Relaxed structures from a DFT study of the aqueous equilibrium [Fe(H2O)6]³⁺ + C4H5NO4²⁻ ⇌ [Fe(C4H5NO4)(H2O)3]⁺ + 3 H2O; ligand, in any protonation state: L-aspartate

They can include metastable forms and fragments. Learned potentials proposed many of the starting structures.

A dissolved species (4 C, 1 Fe, 15 H, 1 N and 9 O atoms, charge +1, sextet), relaxed in B3LYP-D4 in a continuum of water:
30
pbc="F F F"
Fe -1.217 0.555 1.336
N 2.077 -1.7 -0.915
C 1.735 -0.551 -1.808
C 0.362 -0.755 -2.444
C -0.79 -0.547 -1.475
O -0.473 -0.518 -0.228
O -1.953 -0.412 -1.899
C 1.838 0.753 -0.987
O 1.256 1.762 -1.458
O 2.481 0.706 0.094
H 2.967 -1.529 -0.427
H 2.154 -2.58 -1.441
H 2.504 -0.524 -2.593
H 0.238 -0.058 -3.284
H 0.284 -1.77 -2.869
O -2.05 1.438 2.735
O 0.733 0.715 2.125
O -0.766 2.273 0.219
O -1.38 -1.351 2.266
O -3.067 0.304 0.37
H 1.347 -1.812 -0.194
H -1.489 1.852 3.41
H 0.968 0.003 2.743
H 1.447 0.729 1.427
H 0.012 2.2 -0.404
H -0.633 3.077 0.746
H -0.759 -2.03 1.952
H -1.332 -1.363 3.236
H -2.857 0.045 -0.577
H -3.638 1.089 0.342

A dissolved species (4 C, 1 Fe, 11 H, 1 N and 7 O atoms, charge +1, sextet), relaxed in B3LYP-D4 in a continuum of water:
24
pbc="F F F"
Fe 0.031 -0.899 -0.394
N -0.783 1.075 -0.425
C 0.3 1.89 0.162
C 0.312 1.758 1.691
C 0.416 0.357 2.289
O 0.235 -0.675 1.51
O 0.634 0.225 3.492
C 1.629 1.414 -0.45
O 1.625 0.179 -0.861
O 2.608 2.151 -0.503
H -1.655 1.169 0.104
H -0.98 1.365 -1.387
H 0.172 2.954 -0.085
H -0.624 2.191 2.086
H 1.13 2.363 2.106
O -0.312 -1.225 -2.445
O 1.067 -2.716 -0.375
O -1.85 -1.794 -0.13
H 0.087 -0.578 -3.051
H -1.222 -1.37 -2.758
H 1.121 -3.194 0.47
H 0.849 -3.374 -1.056
H -2.229 -1.696 0.761
H -2.562 -1.57 -0.754

A dissolved species (4 C, 1 Fe, 13 H, 1 N and 8 O atoms, charge +1, sextet), relaxed in B3LYP-D4 in a continuum of water:
27
pbc="F F F"
Fe 0.444 1.327 0.83
N -0.671 -1.811 -2.822
C -0.343 -1.12 -1.542
C -0.23 -2.16 -0.42
C 0.005 -1.532 0.945
O -0.576 -0.398 1.16
O 0.734 -2.092 1.777
C 0.943 -0.298 -1.739
O 1.255 0.519 -0.795
O 1.615 -0.46 -2.759
H -0.803 -1.136 -3.589
H -1.54 -2.356 -2.735
H -1.172 -0.432 -1.335
H -1.18 -2.718 -0.363
H 0.573 -2.88 -0.635
O 1.291 2.973 0.718
O 1.98 0.44 2.045
O -1.273 1.977 -0.261
O -0.534 1.947 2.65
H -1.27 1.37 2.915
H -2.087 1.484 -0.063
H 1.725 -0.474 2.3
H -0.889 2.852 2.653
H 1.25 3.599 1.458
H 2.167 0.915 2.872
H 0.081 -2.454 -3.111
H -1.495 2.917 -0.155

A dissolved species (4 C, 1 Fe, 11 H, 1 N and 7 O atoms, charge +1, sextet), relaxed in B3LYP-D4 in a continuum of water:
24
pbc="F F F"
Fe 0.684 0.689 -0.151
N 0.162 -1.38 -0.13
C -1.286 -1.362 -0.423
C -2.089 -0.989 0.831
C -1.758 0.327 1.53
O -0.645 0.938 1.225
O -2.52 0.769 2.388
C -1.521 -0.347 -1.555
O -0.63 0.599 -1.629
O -2.498 -0.429 -2.293
H 0.36 -1.844 0.762
H 0.676 -1.887 -0.856
H -1.633 -2.346 -0.767
H -3.162 -0.983 0.592
H -1.945 -1.782 1.585
O 2.251 0.437 -1.539
O 1.006 2.748 -0.339
O 2.181 0.423 1.301
H 3.046 -0.058 -1.275
H 1.993 0.093 -2.412
H 0.677 3.317 0.378
H 1.905 3.054 -0.549
H 1.851 0.23 2.196
H 2.893 -0.218 1.129

A dissolved species (4 C, 1 Fe, 13 H, 1 N and 8 O atoms, charge +1, sextet), relaxed in B3LYP-D4 in a continuum of water:
27
pbc="F F F"
Fe -1.482 -0.623 0.47
N 0.402 0.276 1.035
C 0.568 1.602 0.4
C 1.972 1.861 -0.14
C 2.361 1.018 -1.328
O 1.665 0.155 -1.843
O 3.574 1.312 -1.782
C -0.531 1.844 -0.653
O -1.519 1.009 -0.644
O -0.463 2.816 -1.405
H 0.458 0.355 2.053
H 1.138 -0.377 0.755
H 0.376 2.362 1.172
H 2.72 1.696 0.653
H 2.073 2.916 -0.435
O -0.397 -1.537 -1.177
O -0.903 -2.41 1.49
O -3.102 -1.542 -0.554
O -2.537 -0.086 1.892
H 3.794 0.742 -2.545
H 0.358 -0.976 -1.472
H -0.045 -2.435 -1.066
H -0.964 -2.367 2.46
H -0.025 -2.78 1.293
H -3.826 -1.896 -0.011
H -2.891 -2.223 -1.213
H -2.773 -0.713 2.595

A dissolved species (4 C, 1 Fe, 15 H, 1 N and 9 O atoms, charge +1, sextet), relaxed in B3LYP-D4 in a continuum of water:
30
pbc="F F F"
Fe -0.056 -1.192 -1.358
N 1.168 1.713 1.655
C 0.32 0.724 2.382
C -1.022 1.367 2.753
C -1.873 1.791 1.547
O -1.242 2.057 0.464
O -3.108 1.872 1.687
C 0.114 -0.528 1.519
O 0.66 -0.496 0.351
O -0.565 -1.452 1.971
H 0.579 2.094 0.882
H 1.446 2.485 2.274
H 0.855 0.425 3.294
H -1.592 0.669 3.379
H -0.833 2.264 3.368
O -1.322 0.455 -1.601
O -1.306 -2.338 -0.628
O 1.374 0.094 -2.406
O 1.556 -2.601 -1.463
O -0.555 -1.81 -3.321
H 2.017 1.288 1.264
H -1.333 1.095 -0.822
H -1.17 0.99 -2.397
H -1.264 -2.336 0.35
H 1.328 1.036 -2.173
H 2.308 -0.156 -2.308
H 2.303 -2.404 -0.872
H 1.944 -2.727 -2.346
H -0.833 -2.736 -3.425
H 0.1 -1.641 -4.02

A dissolved species (4 C, 1 Fe, 11 H, 1 N and 7 O atoms, charge +1, sextet), relaxed in B3LYP-D4 in a continuum of water:
24
pbc="F F F"
Fe -0.49 -0.732 0.972
N -1.198 1.089 0.08
C -1.075 0.906 -1.379
C 0.337 1.258 -1.86
C 1.45 0.51 -1.18
O 1.32 -0.206 -0.186
O 2.627 0.703 -1.735
C -1.427 -0.557 -1.715
O -1.277 -1.396 -0.739
O -1.791 -0.868 -2.847
H -2.181 1.204 0.343
H -0.707 1.93 0.397
H -1.777 1.554 -1.921
H 0.423 1.101 -2.945
H 0.528 2.331 -1.689
O -1.826 -1.142 2.168
O 0.638 -2.499 1.227
O 0.605 0.376 2.421
H 0.494 0.097 3.345
H 1.582 -2.456 1.001
H -1.723 -0.964 3.117
H 0.583 -2.926 2.098
H 1.561 0.465 2.274
H 3.324 0.223 -1.245

A dissolved species (4 C, 1 Fe, 13 H, 1 N and 8 O atoms, charge +1, sextet), relaxed in B3LYP-D4 in a continuum of water:
27
pbc="F F F"
Fe 1.422 0.752 -0.521
N -1.988 1.388 0.099
C -1.748 0.451 1.233
C -1.976 -1.005 0.826
C -0.93 -1.644 -0.05
O 0.183 -1.192 -0.285
O -1.322 -2.812 -0.53
C -0.359 0.676 1.862
O 0.504 1.332 1.166
O -0.156 0.219 2.987
H -1.985 2.361 0.43
H -1.246 1.321 -0.678
H -2.492 0.688 2.004
H -2.959 -1.118 0.345
H -2.019 -1.617 1.743
O 2.305 -0.532 -2
O 2.731 -0.4 0.771
O 2.635 2.15 -0.733
O 0.007 1.314 -1.682
H 2.539 -0.083 -2.829
H 2.989 -1.276 0.437
H 3.426 2.113 -0.172
H -0.151 0.749 -2.454
H 1.738 -1.281 -2.251
H -2.912 1.218 -0.318
H -0.608 -3.217 -1.061
H 2.372 -0.553 1.662

A dissolved species (4 C, 1 Fe, 11 H, 1 N and 7 O atoms, charge +1, sextet), relaxed in B3LYP-D4 in a continuum of water:
24
pbc="F F F"
Fe 0.511 0.18 0.709
N 0.088 -1.253 -0.812
C -0.457 -0.426 -1.908
C -1.922 -0.056 -1.634
C -2.251 0.649 -0.321
O -1.349 0.673 0.624
O -3.363 1.149 -0.162
C 0.422 0.831 -2.026
O 1.028 1.174 -0.925
O 0.501 1.459 -3.077
H 0.947 -1.728 -1.102
H -0.576 -1.976 -0.518
H -0.417 -0.963 -2.867
H -2.303 0.566 -2.456
H -2.522 -0.982 -1.643
O 2.504 -0.476 0.912
O 0.959 1.759 2.008
O 0.12 -1.233 2.212
H 3.175 0.067 0.464
H 1.729 1.668 2.594
H 0.805 -1.424 2.875
H 2.849 -0.66 1.802
H 0.235 2.117 2.55
H -0.714 -1.116 2.7

A dissolved species (4 C, 1 Fe, 11 H, 1 N and 7 O atoms, charge +1, sextet), relaxed in B3LYP-D4 in a continuum of water:
24
pbc="F F F"
Fe -1.119 0.45 0.501
N 0.838 0.255 1.363
C 1.786 0.757 0.349
C 2.149 -0.341 -0.656
C 0.983 -0.973 -1.365
O -0.201 -0.811 -1.064
O 1.334 -1.76 -2.357
C 1.139 1.964 -0.36
O -0.155 1.994 -0.321
O 1.836 2.798 -0.935
H 1.074 -0.697 1.661
H 0.868 0.842 2.201
H 2.721 1.099 0.814
H 2.68 -1.157 -0.135
H 2.848 0.047 -1.411
O -2.057 1.303 1.834
O -2.65 0.501 -0.952
O -1.646 -1.482 1.216
H 0.546 -2.169 -2.768
H -2.673 0.813 2.403
H -3.56 0.515 -0.611
H -2.627 -0.181 -1.645
H -2.509 -1.553 1.657
H -1.603 -2.216 0.58

A dissolved species (4 C, 1 Fe, 11 H, 1 N and 7 O atoms, charge +1, sextet), relaxed in B3LYP-D4 in a continuum of water:
24
pbc="F F F"
Fe 0.269 0.488 0.693
N 0.582 -1.258 -0.485
C -0.025 -0.898 -1.785
C -1.553 -1.035 -1.731
C -2.298 -0.249 -0.656
O -1.616 0.26 0.333
O -3.522 -0.139 -0.719
C 0.389 0.547 -2.116
O 0.656 1.288 -1.08
O 0.423 0.948 -3.275
H 0.15 -2.097 -0.086
H 1.581 -1.455 -0.595
H 0.347 -1.553 -2.585
H -1.98 -0.764 -2.706
H -1.804 -2.097 -1.566
O -0.068 -0.414 2.543
O 0.204 2.421 1.48
O 2.319 0.4 1.238
H 0.552 -0.274 3.278
H -0.966 -0.411 2.916
H 0.728 3.105 1.029
H 0.352 2.539 2.434
H 2.67 -0.44 1.579
H 2.611 1.086 1.862

A dissolved species with 12 outer waters (4 C, 1 Fe, 35 H, 1 N and 19 O atoms, charge +1, sextet), relaxed in B3LYP-D4 in a continuum of water:
60
pbc="F F F"
Fe 0.109 0.18 -0.035
N -0.551 2.097 0.656
C 0.671 2.756 1.147
C 1.039 2.236 2.544
C 1.111 0.727 2.749
O 0.658 -0.075 1.845
O 1.581 0.3 3.817
C 1.788 2.468 0.133
O 1.706 1.326 -0.457
O 2.698 3.281 -0.077
H -1.261 1.992 1.399
H -0.981 2.632 -0.104
H 0.541 3.845 1.216
H 0.283 2.599 3.261
H 1.998 2.668 2.865
O -0.505 0.498 -2.012
O 1.082 -1.527 -0.526
O -1.754 -0.637 0.166
H 0.212 0.745 -2.666
H -1.026 -0.268 -2.367
H 1.522 -2.109 0.163
H 0.877 -2.074 -1.333
H -2.077 -0.982 1.053
H -2.033 -1.229 -0.566
O 1.407 1.179 -3.726
H 1.065 1.7 -4.469
H 2.15 1.72 -3.343
O 1.883 -1.418 -4.538
H 1.788 -0.476 -4.256
H 2.837 -1.592 -4.525
O -1.001 -3.159 3.749
H -1.023 -3.977 3.23
H -0.044 -2.907 3.79
O 1.622 -2.393 3.81
H 2.171 -2.717 4.54
H 1.637 -1.398 3.868
O -1.919 -1.764 -2.346
H -1.15 -2.339 -2.578
H -2.614 -1.95 -2.995
O -2.437 2.515 -1.757
H -1.805 1.803 -1.998
H -2.781 2.859 -2.594
O -4.235 1.948 0.257
H -3.613 2.106 -0.493
H -4.733 1.155 0.006
O -2.745 1.553 2.578
H -3.325 1.657 1.788
H -2.638 0.585 2.678
O -2.555 -1.313 2.56
H -3.453 -1.672 2.615
H -1.968 -1.984 3.006
O 3.44 2.704 -2.736
H 3.291 2.897 -1.781
H 4.288 2.235 -2.767
O 2.304 -3.057 1.243
H 2.077 -2.849 2.185
H 2.072 -3.991 1.126
O 0.512 -2.884 -2.749
H 0.764 -3.818 -2.802
H 1.039 -2.405 -3.447

A dissolved species with 12 outer waters (4 C, 1 Fe, 39 H, 1 N and 21 O atoms, charge +1, sextet), relaxed in B3LYP-D4 in a continuum of water:
66
pbc="F F F"
Fe -0.814 0.502 0.004
N 2.037 -2.721 -1.924
C 1.92 -1.589 -2.895
C 0.542 -1.561 -3.545
C -0.558 -1.094 -2.608
O -0.186 -0.798 -1.424
O -1.742 -1.028 -3.007
C 2.309 -0.27 -2.192
O 1.995 0.801 -2.756
O 2.942 -0.378 -1.099
H 2.86 -2.57 -1.325
H 2.151 -3.617 -2.413
H 2.68 -1.769 -3.67
H 0.56 -0.882 -4.41
H 0.277 -2.554 -3.94
O -1.33 1.664 1.408
O 1.113 0.434 0.727
O -0.146 1.951 -1.345
O -1.305 -1.256 1.094
O -2.674 0.416 -0.914
H 1.216 -2.818 -1.287
H -0.576 2.189 1.768
H 1.293 0.114 1.651
H 1.809 0.064 0.134
H 0.653 1.663 -1.846
H 0.046 2.848 -0.935
H -0.799 -2.064 0.825
H -1.214 -1.12 2.068
H -2.546 -0.123 -1.74
H -3.092 1.284 -1.194
O 0.797 3.258 2.331
H 1.664 2.801 2.507
H 0.651 3.848 3.085
O 0.157 4.295 -0.148
H 0.512 4.006 0.726
H -0.802 4.405 0.031
O -3.731 2.745 -1.614
H -3.416 3.281 -0.842
H -4.699 2.751 -1.557
O 4.122 1.76 0.178
H 3.73 1.015 -0.343
H 5.081 1.637 0.114
O 3.119 1.916 2.764
H 3.5 1.812 1.858
H 2.731 1.044 2.979
O -2.451 -3.495 -1.532
H -3.046 -3.138 -0.83
H -2.389 -2.77 -2.18
O 1.613 -0.47 3.197
H 1.762 -1.384 2.856
H 0.683 -0.432 3.509
O -3.848 -2.333 0.565
H -3.032 -1.841 0.805
H -4.454 -1.654 0.23
O -0.143 -3.425 -0.098
H -0.951 -3.479 -0.681
H -0.069 -4.305 0.302
O -2.555 3.904 0.525
H -3.047 4.359 1.226
H -2.212 3.061 0.928
O -1.13 -0.117 3.534
H -1.349 0.651 2.954
H -1.811 -0.148 4.223
O 2.097 -2.782 1.811
H 1.396 -2.841 1.139
H 2.1 -3.651 2.24
